Relaxed structures from a DFT study of NH3 adsorbed on Ru(10-15)

They can include metastable forms and reference structures, such as a clean host or a free molecule. Learned potentials proposed many of the starting structures, and made any amorphous part.

A slab (H3NRu80), relaxed in rev-vdW-DF2 with the first 40 atoms held:
84
Lattice="12.5651 0 0 -1.1695 10.7792 0 0 0 22.5" pbc="T T F"
Ru 6.883 0.747 6
Ru 6.591 3.442 6
Ru 6.299 6.136 6
Ru 6.006 8.831 6
Ru 0.308 0.034 6.134
Ru 0.016 2.728 6.134
Ru -0.276 5.423 6.134
Ru -0.569 8.118 6.134
Ru 4.544 1.856 6.804
Ru 4.252 4.551 6.804
Ru 3.96 7.246 6.804
Ru 3.667 9.941 6.804
Ru 10.535 1.143 6.937
Ru 10.242 3.838 6.937
Ru 9.95 6.533 6.937
Ru 9.657 9.227 6.937
Ru 2.498 0.271 7.607
Ru 2.205 2.966 7.607
Ru 1.913 5.661 7.607
Ru 1.621 8.355 7.607
Ru 8.196 2.252 7.741
Ru 7.903 4.947 7.741
Ru 7.611 7.642 7.741
Ru 7.318 10.337 7.741
Ru 0.159 1.381 8.411
Ru -0.134 4.075 8.411
Ru -0.426 6.77 8.411
Ru -0.718 9.465 8.411
Ru 6.149 0.667 8.544
Ru 5.857 3.362 8.544
Ru 5.564 6.057 8.544
Ru 5.272 8.752 8.544
Ru 10.385 2.49 9.214
Ru 10.092 5.185 9.214
Ru 9.8 7.88 9.214
Ru 9.508 10.574 9.214
Ru 3.81 1.777 9.348
Ru 3.518 4.471 9.348
Ru 3.225 7.166 9.348
Ru 2.933 9.861 9.348
Ru 8.348 0.907 10.008
Ru 8.054 3.597 10.008
Ru 7.761 6.299 10.008
Ru 7.472 8.99 10.008
Ru 1.77 0.192 10.111
Ru 1.474 2.887 10.115
Ru 1.183 5.581 10.113
Ru 0.89 8.273 10.115
Ru 6.002 2.016 10.795
Ru 5.708 4.71 10.795
Ru 5.417 7.404 10.794
Ru 5.123 10.099 10.796
Ru 11.968 1.292 10.931
Ru 11.681 4.005 10.941
Ru 11.392 6.678 10.94
Ru 11.089 9.39 10.931
Ru 3.93 0.425 11.648
Ru 3.635 3.121 11.645
Ru 3.342 5.815 11.65
Ru 3.05 8.513 11.646
Ru 9.631 2.408 11.739
Ru 9.336 5.103 11.72
Ru 9.046 7.798 11.739
Ru 8.75 10.492 11.746
Ru 1.583 1.535 12.32
Ru 1.282 4.23 12.331
Ru 0.988 6.919 12.332
Ru 0.708 9.617 12.32
Ru 7.552 0.821 12.47
Ru 7.259 3.518 12.471
Ru 6.967 6.208 12.471
Ru 6.675 8.905 12.47
Ru 11.9 2.632 13.074
Ru 11.596 5.349 13.126
Ru 11.31 8.065 13.073
Ru 11.015 10.738 13.083
Ru 5.324 1.941 13.23
Ru 5.035 4.636 13.23
Ru 4.739 7.332 13.229
Ru 4.447 10.025 13.232
H 9.896 4.394 14.963
N 10.506 5.22 15.007
H 9.898 6.042 15.101
H 11.105 5.151 15.835

A slab (H3NRu80), relaxed in rev-vdW-DF2 with the first 40 atoms held:
84
Lattice="12.5651 0 0 -1.1695 10.7792 0 0 0 22.5" pbc="T T F"
Ru 6.883 0.747 6
Ru 6.591 3.442 6
Ru 6.299 6.136 6
Ru 6.006 8.831 6
Ru 0.308 0.034 6.134
Ru 0.016 2.728 6.134
Ru -0.276 5.423 6.134
Ru -0.569 8.118 6.134
Ru 4.544 1.856 6.804
Ru 4.252 4.551 6.804
Ru 3.96 7.246 6.804
Ru 3.667 9.941 6.804
Ru 10.535 1.143 6.937
Ru 10.242 3.838 6.937
Ru 9.95 6.533 6.937
Ru 9.657 9.227 6.937
Ru 2.498 0.271 7.607
Ru 2.205 2.966 7.607
Ru 1.913 5.661 7.607
Ru 1.621 8.355 7.607
Ru 8.196 2.252 7.741
Ru 7.903 4.947 7.741
Ru 7.611 7.642 7.741
Ru 7.318 10.337 7.741
Ru 0.159 1.381 8.411
Ru -0.134 4.075 8.411
Ru -0.426 6.77 8.411
Ru -0.718 9.465 8.411
Ru 6.149 0.667 8.544
Ru 5.857 3.362 8.544
Ru 5.564 6.057 8.544
Ru 5.272 8.752 8.544
Ru 10.385 2.49 9.214
Ru 10.092 5.185 9.214
Ru 9.8 7.88 9.214
Ru 9.508 10.574 9.214
Ru 3.81 1.777 9.348
Ru 3.518 4.471 9.348
Ru 3.225 7.166 9.348
Ru 2.933 9.861 9.348
Ru 8.347 0.902 10.008
Ru 8.053 3.604 10.008
Ru 7.764 6.295 10.008
Ru 7.471 8.991 10.008
Ru 1.766 0.193 10.115
Ru 1.476 2.886 10.113
Ru 1.182 5.578 10.115
Ru 0.893 8.276 10.111
Ru 6 2.016 10.795
Ru 5.71 4.71 10.794
Ru 5.415 7.404 10.796
Ru 5.125 10.101 10.795
Ru 11.974 1.311 10.941
Ru 11.684 3.983 10.94
Ru 11.382 6.695 10.931
Ru 11.091 9.376 10.931
Ru 3.927 0.426 11.645
Ru 3.635 3.12 11.65
Ru 3.342 5.818 11.646
Ru 3.053 8.509 11.648
Ru 9.629 2.408 11.719
Ru 9.338 5.104 11.739
Ru 9.043 7.798 11.746
Ru 8.754 10.493 11.739
Ru 1.575 1.535 12.331
Ru 1.28 4.224 12.332
Ru 1 6.922 12.319
Ru 0.706 9.62 12.32
Ru 7.551 0.823 12.471
Ru 7.259 3.513 12.471
Ru 6.967 6.21 12.47
Ru 6.675 8.905 12.47
Ru 11.888 2.654 13.127
Ru 11.603 5.371 13.074
Ru 11.308 8.043 13.083
Ru 11.023 10.717 13.074
Ru 5.327 1.941 13.231
Ru 5.031 4.638 13.229
Ru 4.739 7.331 13.232
Ru 4.447 10.025 13.23
H 10.174 1.697 14.946
N 10.788 2.519 15.002
H 10.183 3.343 15.099
H 11.381 2.44 15.833

A slab (H3NRu80), relaxed in rev-vdW-DF2 with the first 40 atoms held:
84
Lattice="12.5651 0 0 -1.1695 10.7792 0 0 0 22.5" pbc="T T F"
Ru 6.883 0.747 6
Ru 6.591 3.442 6
Ru 6.299 6.136 6
Ru 6.006 8.831 6
Ru 0.308 0.034 6.134
Ru 0.016 2.728 6.134
Ru -0.276 5.423 6.134
Ru -0.569 8.118 6.134
Ru 4.544 1.856 6.804
Ru 4.252 4.551 6.804
Ru 3.96 7.246 6.804
Ru 3.667 9.941 6.804
Ru 10.535 1.143 6.937
Ru 10.242 3.838 6.937
Ru 9.95 6.533 6.937
Ru 9.657 9.227 6.937
Ru 2.498 0.271 7.607
Ru 2.205 2.966 7.607
Ru 1.913 5.661 7.607
Ru 1.621 8.355 7.607
Ru 8.196 2.252 7.741
Ru 7.903 4.947 7.741
Ru 7.611 7.642 7.741
Ru 7.318 10.337 7.741
Ru 0.159 1.381 8.411
Ru -0.134 4.075 8.411
Ru -0.426 6.77 8.411
Ru -0.718 9.465 8.411
Ru 6.149 0.667 8.544
Ru 5.857 3.362 8.544
Ru 5.564 6.057 8.544
Ru 5.272 8.752 8.544
Ru 10.385 2.49 9.214
Ru 10.092 5.185 9.214
Ru 9.8 7.88 9.214
Ru 9.508 10.574 9.214
Ru 3.81 1.777 9.348
Ru 3.518 4.471 9.348
Ru 3.225 7.166 9.348
Ru 2.933 9.861 9.348
Ru 8.35 0.907 10.007
Ru 8.057 3.6 10.007
Ru 7.761 6.297 10.014
Ru 7.469 8.989 10.013
Ru 1.766 0.191 10.112
Ru 1.475 2.886 10.112
Ru 1.184 5.578 10.111
Ru 0.892 8.279 10.111
Ru 6.001 2.015 10.792
Ru 5.708 4.712 10.793
Ru 5.406 7.404 10.792
Ru 5.123 10.097 10.793
Ru 11.966 1.298 10.936
Ru 11.674 3.994 10.936
Ru 11.377 6.689 10.935
Ru 11.087 9.382 10.937
Ru 3.921 0.427 11.649
Ru 3.63 3.119 11.649
Ru 3.343 5.821 11.646
Ru 3.053 8.507 11.646
Ru 9.63 2.409 11.744
Ru 9.337 5.1 11.74
Ru 9.037 7.797 11.742
Ru 8.753 10.495 11.741
Ru 1.578 1.534 12.322
Ru 1.287 4.229 12.323
Ru 0.982 6.922 12.313
Ru 0.701 9.616 12.323
Ru 7.552 0.818 12.466
Ru 7.259 3.518 12.466
Ru 6.946 6.216 12.476
Ru 6.656 8.895 12.476
Ru 11.888 2.655 13.082
Ru 11.6 5.351 13.083
Ru 11.309 8.041 13.084
Ru 11.013 10.738 13.082
Ru 5.323 1.941 13.227
Ru 5.039 4.607 13.225
Ru 4.448 10.057 13.225
Ru 4.731 7.331 13.292
H 2.719 7.932 14.999
H 2.939 6.296 15.05
N 3.433 7.196 15.065
H 3.925 7.292 15.959

A slab (H3NRu80), relaxed in rev-vdW-DF2 with the first 40 atoms held:
84
Lattice="12.5651 0 0 -1.1695 10.7792 0 0 0 22.5" pbc="T T F"
Ru 6.883 0.747 6
Ru 6.591 3.442 6
Ru 6.299 6.136 6
Ru 6.006 8.831 6
Ru 0.308 0.034 6.134
Ru 0.016 2.728 6.134
Ru -0.276 5.423 6.134
Ru -0.569 8.118 6.134
Ru 4.544 1.856 6.804
Ru 4.252 4.551 6.804
Ru 3.96 7.246 6.804
Ru 3.667 9.941 6.804
Ru 10.535 1.143 6.937
Ru 10.242 3.838 6.937
Ru 9.95 6.533 6.937
Ru 9.657 9.227 6.937
Ru 2.498 0.271 7.607
Ru 2.205 2.966 7.607
Ru 1.913 5.661 7.607
Ru 1.621 8.355 7.607
Ru 8.196 2.252 7.741
Ru 7.903 4.947 7.741
Ru 7.611 7.642 7.741
Ru 7.318 10.337 7.741
Ru 0.159 1.381 8.411
Ru -0.134 4.075 8.411
Ru -0.426 6.77 8.411
Ru -0.718 9.465 8.411
Ru 6.149 0.667 8.544
Ru 5.857 3.362 8.544
Ru 5.564 6.057 8.544
Ru 5.272 8.752 8.544
Ru 10.385 2.49 9.214
Ru 10.092 5.185 9.214
Ru 9.8 7.88 9.214
Ru 9.508 10.574 9.214
Ru 3.81 1.777 9.348
Ru 3.518 4.471 9.348
Ru 3.225 7.166 9.348
Ru 2.933 9.861 9.348
Ru 8.346 0.905 10.012
Ru 8.053 3.602 10.012
Ru 7.764 6.297 10.007
Ru 7.472 8.989 10.007
Ru 1.768 0.19 10.113
Ru 1.475 2.887 10.113
Ru 1.183 5.581 10.113
Ru 0.89 8.276 10.113
Ru 6.008 2.016 10.782
Ru 5.706 4.706 10.79
Ru 5.417 7.405 10.793
Ru 5.121 10.103 10.79
Ru 11.967 1.299 10.936
Ru 11.672 3.993 10.934
Ru 11.384 6.689 10.934
Ru 11.089 9.383 10.934
Ru 3.929 0.428 11.643
Ru 3.637 3.119 11.643
Ru 3.338 5.809 11.648
Ru 3.045 8.516 11.648
Ru 9.625 2.408 11.744
Ru 9.331 5.1 11.747
Ru 9.044 7.798 11.744
Ru 8.746 10.494 11.747
Ru 1.583 1.534 12.321
Ru 1.28 4.227 12.324
Ru 0.997 6.923 12.322
Ru 0.697 9.618 12.325
Ru 7.55 0.815 12.468
Ru 7.257 3.521 12.467
Ru 6.966 6.21 12.468
Ru 6.674 8.905 12.468
Ru 11.89 2.653 13.081
Ru 11.592 5.348 13.079
Ru 11.301 8.042 13.079
Ru 11.012 10.739 13.081
Ru 5.025 4.662 13.221
Ru 4.737 7.331 13.225
Ru 4.445 10 13.221
Ru 5.285 1.937 13.278
N 5.661 1.984 15.438
H 6.244 1.189 15.717
H 6.154 2.846 15.689
H 4.783 1.945 15.967
